Crystal record: K2Li2TiSe4 (C222)

This crystal was built from K2Ag2TiSe4 (C222; itself a constructed crystal) by replacing Ag by Li.

Structure relaxed by HSE06 in the program VASP. Also run on that structure: the hybrid B3PW91 (VASP). Relaxed separately: r2SCAN (VASP) and the machine-learned potential SevenNet-l3i5+D3(BJ).

Computing times, on virtual CPUs of a shared Intel Xeon server
Method | k-points | One run
HSE06 (VASP) | 2×2×2 | 5.4 min on 2 CPUs
r2SCAN (VASP) | 5×5×4 | 3.5 min on 6 CPUs
B3PW91 (VASP) | 3×3×3 | 2.1 min on 8 CPUs
SevenNet-l3i5+D3(BJ) | n/a | under 1 s on 1 CPU
One run is the wall time to compute the 9-atom cell from scratch, at fixed geometry with those k-points, plus any analysis of its bands, orbitals and charges, which differs between methods. Semilocal runs correct the energies, forces and stresses of HSE06 (VASP) for a coarse k-mesh, and a single run's time leaves them out.

The B3PW91 k-mesh misses a band edge, which was reached by a step of 0.14 eV along the r2SCAN bands. Optical values are for the mean permittivity over polarisations, from direct transitions, broadened by 0.1 eV or more, and lack excitons, local fields and phonons. They have a k-mesh of their own (8×8×6), which can leave them a few per cent off. For B3PW91 they come from the transitions of r2SCAN, all moved by the difference between the direct gaps, which can jump by a few tenths of an eV where that gap changes its k-point or its bands. For HSE06 they come from its own bands, often on a coarser mesh. The onset of absorption is not the band gap. In tests on known crystals, it was typically 23% too low in PBEsol and 8% too low in r2SCAN, but 9% too high with the hybrid HSE06. In tests on transparent crystals, the index at 589 nm was typically 11% too high in PBEsol and 6% too high in r2SCAN, and 3 or 4% off with the hybrid HSE06. In tests on known crystals, the index and extinction at 193 nm were typically 0.1 off, and at times 0.6. A method whose gap is too narrow can find absorption in a crystal that is really transparent at that wavelength. B3PW91 is Becke's global hybrid of three parameters, with PW91 correlation. The HSE06 k-mesh is coarse, which can put its gap about 0.1 eV off.

data_K2Li2TiSe4
_symmetry_space_group_name_H-M 'C222'
_symmetry_Int_Tables_number 21
_cell_length_a 6.105
_cell_length_b 13.321
_cell_length_c 6.086
_cell_angle_alpha 90
_cell_angle_beta 90
_cell_angle_gamma 90
loop_
_atom_site_label
_atom_site_fract_x
_atom_site_fract_y
_atom_site_fract_z
K1 0.25 0.25 0.2519
Ti1 0 0.5 0
Se1 0.2252 0.6022 0.2259
Li1 0 0 0
Li2 0 0.5 0.5

At 0 K, SevenNet-l3i5+D3(BJ) finds no imaginary vibration in a supercell of 72 atoms.

Property | HSE06 | r2SCAN | SevenNet-l3i5+D3(BJ) | B3PW91
Band gap (eV) | 2.80 | 2.07 | n/a | 3.18
Formation energy (eV/atom) | −1.412 | −1.474 | −1.288 | n/a
Volume per atom (Å³) | 27.50 | 27.18 | 25.32 | n/a
Onset of strong absorption (10 per μm), in eV | 3.48 | 2.75 | n/a | 3.78
Reflectance at 589 nm (%) | 14.3 | 18.3 | n/a | 13.5
Refractive index at 589 nm | 2.22 | 2.50 | n/a | 2.16
Extinction coefficient at 193 nm | 1.14 | 0.84 | n/a | 0.65

In HSE06 the gap is direct; the valence edge is mainly Se p; the conduction edge is mainly Ti d.